Relaxed structures: amorphous In49Sn39Zr12 oxide

A learned potential made each cell by melting and quenching, and DFT then relaxed it at 0 K.

A cell of the glass, with its volume free (In18O63Sn14Zr4), relaxed in r2SCAN+rVV10:
99
Lattice="10.887 0 0 0 10.887 0 0 0 10.887" pbc="T T T"
Zr 5.308 5.569 0.125
In 2.383 7.372 0.11
In 0.812 10.242 0.138
Sn 8.418 0.611 0.319
O 2.835 2.964 0.416
O 7.395 5.086 0.558
O 1.431 5.407 0.711
In 10.383 6.334 0.706
O 4.346 0.796 0.946
O 5.551 9.485 0.867
O 9.311 2.364 1.091
O 0.683 8.21 1.088
O 9.908 10.443 1.081
O 6.261 7.002 1.288
O 5.243 3.768 1.412
O 3.825 6.139 1.496
O 3.148 8.715 1.708
O 8.727 7.67 1.761
O 1.566 0.095 2.032
Sn 2.652 1.717 1.962
O 7.572 10.781 2.001
O 9.565 5.059 2.195
Sn 5.677 0.215 2.467
Sn 2.461 5.074 2.516
Sn 7.771 6.041 2.525
In 4.915 7.999 2.515
O 1.508 3.252 2.75
In 9.203 9.465 2.757
In 10.21 3.12 2.882
Sn 1.654 8.751 2.963
O 4.189 1.722 3.256
Sn 5.531 3.289 3.332
O 1.384 6.548 3.374
O 7.211 4.379 3.588
O 6.666 1.597 3.755
O 6.438 7.05 3.822
O 5.174 9.75 3.759
O 9.973 1.208 3.912
O 4.063 4.6 3.894
O 10.793 8.696 3.898
O 3.701 7.616 4.299
O 9.003 6.655 4.498
O 8.114 9.803 4.541
O 2.178 9.949 4.585
O 10.504 4.199 4.704
Sn 8.23 0.86 4.993
In 4.914 6.129 5.124
Zr 0.146 6.707 5.081
In 0.724 0.448 5.252
In 8.504 4.771 5.398
In 7.583 7.943 5.447
Zr 4.015 9.384 5.468
O 1.779 2.263 5.844
O 8.192 2.768 5.778
O 1.689 5.524 6.036
O 4.262 0.307 6.179
O 6.781 5.601 6.195
O 5.707 8.318 6.319
O 9.87 0.406 6.511
Sn 0.657 3.839 6.472
O 0.304 7.994 6.574
O 4.807 3.043 6.768
O 10.031 5.469 6.829
O 7.257 0.695 6.915
Zr 3.466 1.723 7.184
O 4.415 5.905 7.178
O 3.316 8.335 7.203
O 1.674 0.137 7.322
O 8.332 8.246 7.37
Sn 8.439 2.206 7.659
O 10.432 2.694 7.719
In 5.937 4.464 7.726
In 2.502 5.831 7.996
In 1.565 8.972 8.032
In 7.472 9.938 8.103
In 9.956 7.12 8.177
Sn 5.031 7.621 8.16
Sn 0.015 0.726 8.347
O 1.941 3.819 8.26
O 7.734 3.755 8.645
O 5.474 9.463 8.806
O 4.176 1.085 9.128
O 1.159 7.031 9.056
O 10.806 9.735 9.102
O 9.054 1.146 9.249
O 6.379 6.737 9.383
O 5.013 4.214 9.543
O 3.845 6.716 9.683
O 0.905 1.342 10.046
O 2.609 9.445 10.013
O 9.253 7.114 10.062
O 7.794 9.912 10.111
In 1.11 3.47 10.207
O 10.173 4.441 10.221
Sn 4.401 10.268 10.292
In 4.88 2.473 10.585
Sn 8.405 3.629 10.646
O 6.997 2.028 10.739
In 7.52 8 10.79

A cell of the glass, with its volume free (In18O65Sn14Zr5), relaxed in r2SCAN+rVV10:
102
Lattice="10.9868 0 0 0 10.9868 0 0 0 10.9868" pbc="T T T"
O 5.758 6.136 0.131
Sn 9.391 0.643 0.276
Sn 0.717 3.32 0.295
In 4.738 4.376 0.28
O 5.689 10.231 0.387
In 1.783 6.938 0.646
O 3.309 8.535 0.794
O 8.575 9.652 0.753
O 9.89 2.6 0.919
O 6.02 2.748 1.011
O 0.13 8.117 0.994
In 8.05 3.549 1.23
In 3.701 10.629 1.231
O 7.901 1.036 1.647
O 0.855 4.962 1.559
O 3.26 5.879 1.588
O 6.188 8.15 1.623
O 1.722 2.422 1.802
In 7.976 7.003 1.916
O 10.548 0.228 2.011
Zr 6.929 10.086 2.183
O 8.842 5.15 2.37
In 4.904 6.701 2.542
O 5.291 0.389 2.65
Zr 2.642 4.102 2.637
O 4.765 4.312 2.604
In 10.641 9.074 2.887
Sn 5.494 2.36 3.012
O 2.726 10.335 3.084
O 8.551 8.598 3.171
In 1.336 0.993 3.266
O 7.439 3.131 3.315
In 9.213 1.364 3.369
In 10.69 5.133 3.413
O 3.483 2.365 3.534
O 6.688 6.293 3.486
O 0.42 7.198 3.673
O 10.738 2.895 3.811
O 5.973 9.185 4.012
O 7.792 10.923 4.116
O 3.825 7.425 4.169
O 1.795 4.826 4.289
O 0.031 10.584 4.308
Sn 7.473 4.796 4.451
Zr 4.04 9.461 4.509
O 5.699 2.215 5.039
In 1.996 6.778 5.039
O 9.262 5.31 5.106
Sn 7.75 9.051 5.076
O 1.611 1.666 5.309
O 8.956 2.018 5.396
In 3.581 2.078 5.594
O 9.618 8.55 5.75
O 4.001 0.029 5.807
Sn 10.844 2.386 5.844
O 5.935 4.892 5.845
O 2.146 8.786 5.931
In 7.196 1.201 5.995
O 7.239 7.363 6.133
In 0.247 9.799 6.166
O 4.886 8.787 6.464
Sn 5.333 6.838 6.656
In 9.35 6.753 6.705
O 7.54 10.291 6.727
O 3.309 6.472 6.855
O 10.772 0.686 7.046
O 0.603 6.532 6.997
O 10.608 3.761 7.239
O 4.427 2.373 7.389
O 7.452 2.76 7.568
Sn 5.767 3.793 7.655
Sn 4.069 10.282 7.672
O 2.374 3.747 7.897
Sn 2.111 7.847 7.921
O 2.572 0.558 8.222
O 8.71 5.517 8.167
O 0.77 9.344 8.184
Sn 0.971 4.991 8.303
O 5.656 5.685 8.306
O 5.655 0.034 8.548
O 9.057 8.718 8.703
Sn 7.376 9.857 8.675
Sn 0.568 0.392 8.848
Zr 9.085 3.436 8.762
O 3.575 8.791 8.924
O 6.414 8.152 9.113
Zr 3.187 2.384 9.217
O 9.864 1.705 9.376
O 1.636 6.607 9.487
O 5.192 3.179 9.55
In 7.34 6.197 9.607
O 10.799 4.394 9.81
O 7.798 0.43 9.878
O 1.323 1.854 10.004
O 7.847 4.089 10.219
O 10.763 10.39 10.386
In 5.932 1.199 10.472
Sn 9.789 8.577 10.547
O 2.754 3.878 10.732
In 5.049 8.242 10.672
O 3.837 1.136 10.805
O 8.747 6.911 10.977

A cell of the glass, with its volume free (In18O65Sn15Zr4), relaxed in r2SCAN+rVV10:
102
Lattice="10.9597 0 0 0 10.9597 0 0 0 10.9597" pbc="T T T"
Sn 3.047 0.373 0.092
In 4.388 3.916 0.164
O 10.146 5.444 0.267
O 7.563 4.957 0.442
Sn 4.746 6.915 0.381
Sn 9.27 9.632 0.414
O 2.22 4.7 0.491
O 7.307 10.221 0.453
In 7.214 1.469 0.632
O 9.482 0.669 0.777
Sn 9.174 3.838 1.144
Sn 8.36 6.607 1.166
O 1.53 0.917 1.342
O 3.723 2.333 1.441
In 1.559 3.006 1.38
O 1.17 6.927 1.537
O 0.061 9.71 1.465
O 4.425 5.369 1.631
Zr 5.627 9.658 1.608
O 6.473 7.235 1.663
O 10.576 2.695 1.931
O 3.787 10.634 2.135
O 4.039 7.934 2.158
O 9.123 8.186 2.162
O 7.873 2.722 2.281
O 6.129 0.665 2.366
Sn 2.635 5.919 2.503
Zr 10.823 0.667 2.557
O 8.972 5.312 2.659
Sn 0.225 8.212 2.782
O 1.651 4.281 3.101
Sn 4.393 1.435 3.245
O 6.307 9.175 3.411
O 9.131 10.774 3.379
In 5.623 6.977 3.655
In 3.131 9.334 3.699
O 1.012 9.966 3.917
In 7.512 0.99 4.026
O 1.901 7.536 3.952
In 8.182 4.078 4.114
O 3.922 5.731 4.061
O 0.581 1.884 4.244
In 8.287 8.965 4.161
O 5.933 2.295 4.344
O 3.532 2.836 4.451
O 10.172 8.084 4.522
O 3.818 0.07 4.779
O 6.347 4.952 4.876
Zr 1.706 3.465 5.002
O 8.677 2.33 5.075
O 4.274 8.139 5.1
O 7.185 7.477 5.203
O 1.261 5.474 5.481
Sn 2.95 6.554 5.601
O 8.995 5.203 5.733
O 7.314 10.451 5.7
Sn 5.128 3.485 5.77
Sn 0.353 9.161 5.801
In 10.407 1.727 6.039
O 10.011 10.558 6.259
In 5.864 8.803 6.363
O 3.579 4.612 6.498
Sn 7.289 5.852 6.582
O 1.99 1.783 6.691
Sn 3.365 0.325 6.78
O 0.373 3.481 6.777
O 4.817 1.811 6.882
O 1.924 9.749 6.925
In 10.684 5.518 6.966
O 10.716 7.708 7.09
O 5.673 6.842 7.298
O 6.418 4.124 7.465
O 2.818 7.118 7.471
Sn 8.351 10.832 7.493
O 4.675 9.968 7.677
O 9.376 1.575 7.845
O 7.562 8.976 7.965
O 8.547 5.918 8.277
Zr 1.838 3.052 8.42
In 4.156 5.731 8.362
O 0.998 5.012 8.723
In 9.385 7.894 8.718
O 6.964 0.659 8.759
In 2.107 8.524 8.83
In 5.155 1.82 8.901
O 3.095 1.186 9.05
O 3.658 3.748 9.116
In 7.365 4.398 9.421
In 6.104 9.834 9.382
O 9.604 10.173 9.359
O 0.324 7.721 9.712
In 10.074 1.347 9.794
O 0.855 2.405 10.003
O 5.486 5.598 9.988
O 3.035 6.825 10.112
O 8.688 2.837 10.362
O 6.063 2.873 10.424
O 2.265 9.704 10.424
Sn 1.007 6.029 10.503
O 8.509 7.91 10.595
O 5.052 0.329 10.746
O 5.169 8.688 10.713

A cell of the glass, with its volume free (In18O65Sn14Zr5), relaxed in r2SCAN+rVV10:
102
Lattice="10.9175 0 0 0 10.9175 0 0 0 10.9175" pbc="T T T"
O 2.459 1.339 0.136
O 6.072 6.725 0.129
Zr 0.535 1.996 0.169
O 7.635 4.249 0.204
In 9.223 5.616 0.242
O 3.5 6.548 0.48
In 3.466 10.428 0.506
In 0.139 8.553 0.733
O 9.151 1.438 0.77
O 2.551 3.896 0.797
O 10.684 4.169 0.827
O 0.249 10.651 0.991
In 7.309 2.525 1.248
O 1.055 6.693 1.234
O 9.307 7.357 1.283
O 5.112 3.165 1.54
Zr 4.936 6.948 1.752
O 4.845 9.141 1.793
Sn 6.869 9.688 1.818
O 6.65 0.774 2.146
O 0.389 2.075 2.29
O 8.774 9.706 2.437
Sn 10.037 0.383 2.458
O 6.87 7.746 2.546
O 8.33 3.719 2.711
O 3.113 10.858 2.699
In 3.447 3.905 2.766
Sn 10.491 3.863 2.881
O 0.039 8.332 3.124
O 1.504 4.784 3.19
O 4.982 5.368 3.167
Zr 1.366 6.776 3.289
O 3.334 7.516 3.286
Zr 8.847 7.612 3.262
O 9.9 5.765 3.683
Sn 4.057 9.476 3.778
O 8.896 1.273 3.85
In 6.924 4.374 4.101
O 6.302 10.011 4.102
O 0.206 0.087 4.18
Sn 6.974 0.947 4.167
In 2.155 0.89 4.411
O 5.896 2.546 4.388
O 3.129 2.757 4.413
O 10.577 3.173 4.742
O 6.912 6.347 4.921
In 4.721 6.43 5.04
O 8.917 8.693 5.015
O 2.344 9.628 5.161
O 0.833 7.056 5.288
In 0.138 9.08 5.319
O 4.786 8.481 5.386
O 4.146 0.488 5.473
Zr 10.061 1.234 5.695
In 10.011 4.902 5.742
Sn 4.46 2.495 5.941
O 8.055 3.84 5.857
O 7.864 0.744 6.087
O 5.318 4.446 6.124
O 3.135 5.743 6.119
In 7.322 9.432 6.146
O 1.166 1.565 6.243
Sn 3.716 9.758 6.759
O 10.49 10.457 6.817
In 7.196 5.629 6.901
O 9.148 6.34 6.943
O 0.688 4.822 7.076
Sn 1.663 6.64 7.085
O 9.845 2.496 7.349
O 5.736 1.98 7.422
O 5.665 9.835 7.42
Sn 7.75 2.441 7.474
O 3.128 3.031 7.463
O 3.096 8.043 7.624
Sn 1.075 2.936 7.659
O 0.429 8.104 7.685
In 4.053 4.877 7.85
O 7.999 8.691 7.981
O 2.829 10.816 8.18
O 5.66 6.359 8.304
O 7.434 4.169 8.408
Sn 9.605 7.504 8.531
In 0.898 10.122 8.585
In 5.664 0.366 8.866
O 7.656 1.123 9.016
O 2.463 5.9 8.975
O 10.906 0.928 9.446
In 6.596 8.244 9.506
O 1.103 3.42 9.605
O 8.094 6.589 9.583
O 4.786 4.028 9.659
In 3.338 7.782 9.689
Sn 6.458 5.161 9.848
O 10.738 6.22 9.782
O 10.107 9.112 9.772
O 4.784 9.249 9.935
In 9.032 0 10.08
O 1.972 9.15 10.515
O 5.006 0.992 10.667
Sn 1.433 5.29 10.7
O 7.347 9.777 10.792
Sn 3.98 2.688 10.89

A cell of the glass, with its volume free (In18O63Sn14Zr4), relaxed in r2SCAN+rVV10:
99
Lattice="10.8939 0 0 0 10.8939 0 0 0 10.8939" pbc="T T T"
O 4.419 6.693 0.031
In 10.044 0.94 0.131
O 3.88 1.231 0.291
O 6.514 1.375 0.409
O 1.743 6.735 0.43
O 6.491 9.427 0.373
O 3.268 3.738 0.959
In 2.404 10.426 0.955
O 0.694 9.22 1.108
O 9.469 7.759 1.23
O 8.989 2.37 1.287
In 8.416 6 1.342
Sn 1.647 4.848 1.417
In 5.388 7.979 1.441
O 9.049 10.476 1.379
Sn 4.882 2.632 1.454
O 6.412 3.951 1.495
O 10.614 5.294 1.756
In 7.158 0.119 2.046
O 3.569 8.562 2.317
O 0.947 3.009 2.377
Sn 10.22 9.286 2.536
Sn 9.897 3.553 2.568
O 6.656 6.769 2.637
O 2.668 0.324 2.823
O 5.349 1.161 2.81
O 8.51 4.897 3.114
O 2.539 5.478 3.134
O 6.166 9.37 3.104
O 4.733 3.501 3.536
In 6.435 4.813 3.469
O 10.643 0.089 3.681
In 4.255 10.191 3.683
In 1.353 1.54 3.809
In 2.45 7.421 3.763
O 0.481 8.151 3.848
O 7.657 0.989 3.949
O 8.859 8.9 4.009
O 9.933 2.629 4.367
Zr 7.068 7.92 4.374
Sn 5.899 2.033 4.696
In 3.311 4.313 4.864
O 3.416 8.745 5.042
Zr 9.257 0.628 5.071
O 7.128 3.575 5.118
O 5.931 6.201 5.159
O 1.591 3.181 5.31
O 5.062 0.344 5.354
Sn 10.207 7.855 5.483
O 2.135 0.721 5.61
O 0.15 5.986 5.704
O 8.432 6.915 5.686
O 3.042 6.135 5.811
In 10.389 4.018 5.872
O 6.195 8.724 5.94
O 4.581 2.939 6.112
O 9.74 9.731 6.372
O 7.607 0.749 6.534
In 7.336 5.211 6.529
In 2.468 9.79 6.583
O 10.232 1.721 6.705
In 4.656 7.271 6.705
O 0.884 8.272 6.89
Zr 5.847 10.377 7.033
Zr 1.555 1.99 7.107
O 8.989 4.335 7.441
In 1.485 6.124 7.37
O 4.164 9.201 7.632
O 0.736 3.983 7.674
O 5.609 4.931 7.727
O 1.291 0.102 7.951
Sn 8.667 1.577 8.036
Sn 5.051 2.933 8.1
Sn 10.701 9.623 8.2
O 4.922 0.916 8.257
O 2.98 2.72 8.394
O 3.292 6.583 8.428
O 6.264 7.309 8.425
O 7.071 2.58 8.643
O 6.896 10.108 8.774
O 9.489 0.054 9.118
O 0.102 6.278 9.087
Sn 10.278 4.42 9.236
O 9.414 8.346 9.348
O 9.632 2.522 9.538
O 1.207 8.725 9.499
Sn 5.625 5.764 9.623
Sn 7.445 8.451 9.703
O 5.271 3.802 10.02
Sn 2.968 7.749 9.989
In 5.32 0.029 10.13
In 2.354 2.501 10.371
O 8.688 4.873 10.439
O 0.927 3.999 10.541
O 3.763 9.461 10.574
In 7.54 3.126 10.705
Sn 10.889 7.622 10.711
O 7.004 6.795 10.834
O 1.154 0.906 10.888

A cell of the glass, with its volume free (In18O65Sn15Zr4), relaxed in r2SCAN+rVV10:
102
Lattice="10.9323 0 0 0 10.9323 0 0 0 10.9323" pbc="T T T"
Sn 0.875 3.143 0.079
O 2.37 1.821 0.185
O 9.911 4.082 0.26
O 2.668 7.647 0.571
In 4.076 4.902 0.73
O 7.58 5.519 0.744
O 10.341 1.526 0.814
O 5.936 8.833 0.801
O 1.01 10.227 0.999
O 10.722 6.663 1.174
O 8.522 10.597 1.287
In 6.314 10.773 1.398
O 4.597 1.069 1.46
O 7.694 2.828 1.501
Sn 6.411 7.041 1.585
Zr 2.687 0.556 1.897
Sn 9.663 3.021 2.051
O 0.717 3.451 2.058
Zr 10.369 10.544 2.234
O 5.514 5.27 2.395
O 2.98 5.635 2.372
O 8.205 7.489 2.409
In 2.141 7.722 2.59
O 3.368 9.763 2.788
Sn 9.978 6.552 3.013
O 2.984 2.33 3.096
O 0.252 8.555 3.126
In 7.085 4.127 3.178
O 9.133 4.651 3.154
O 0.979 0.543 3.287
Sn 2.015 4.162 3.37
O 5.667 7.707 3.418
O 6.439 10.348 3.429
O 9.538 1.618 3.585
O 0.836 5.922 3.851
O 6.554 2.294 4.017
O 9.1 9.993 3.966
Sn 7.797 0.702 4.207
Sn 4.633 6.059 4.31
In 7.667 8.374 4.269
O 3.291 7.604 4.368
Zr 4.582 9.381 4.405
In 4.473 2.409 4.606
O 3.601 4.366 4.624
O 0.642 3.468 4.728
O 6.538 5.403 4.752
O 9.355 7.185 4.824
Sn 0.513 1.508 4.973
O 4.634 0.402 5.186
In 10.787 8.732 5.228
O 6.256 8.975 5.658
In 0.542 5.335 5.875
O 0.23 10.655 5.906
O 2.376 1.69 5.968
O 8 0.574 6.147
O 3.414 9.37 6.252
O 4.362 6.192 6.377
O 0.862 7.352 6.539
O 5.045 2.99 6.559
In 7.219 5.115 6.642
O 7.945 3.217 6.729
Sn 3.589 0.284 6.915
O 10.61 1.966 6.904
O 9.722 5.269 6.938
O 9.344 9.014 6.927
O 1.995 4.35 7.055
In 2.933 7.588 7.169
Sn 9.691 0.033 7.341
O 7.528 7.054 7.34
In 6.692 1.767 7.476
Sn 4.042 4.522 7.602
In 6.952 9.168 7.561
Sn 1.679 2.485 7.785
In 9.626 7.186 7.873
In 9.476 3.539 8.125
O 5.071 0.617 8.218
O 2.145 0.55 8.301
O 5.895 4.841 8.36
O 7.906 10.784 8.462
O 3.25 6.133 8.737
O 5.383 8.361 8.69
O 3.427 2.913 8.796
O 2.076 8.45 9.043
O 0.334 3.043 9.124
In 6.552 6.646 9.231
O 10.44 10.875 9.22
O 8.286 4.949 9.31
O 8.12 2.352 9.353
O 10.893 6.296 9.353
O 8.471 7.579 9.81
In 1.426 10.282 9.882
Sn 1.786 6.612 10.027
Zr 4.422 1.45 10.232
In 8.67 0.552 10.347
In 4.274 8.605 10.438
O 6.364 0.848 10.522
Sn 7.267 3.691 10.629
O 3.472 10.513 10.604
O 5.283 3.421 10.793
O 2.115 4.756 10.82
Sn 9.393 6.042 10.758
O 5.184 6.531 10.899
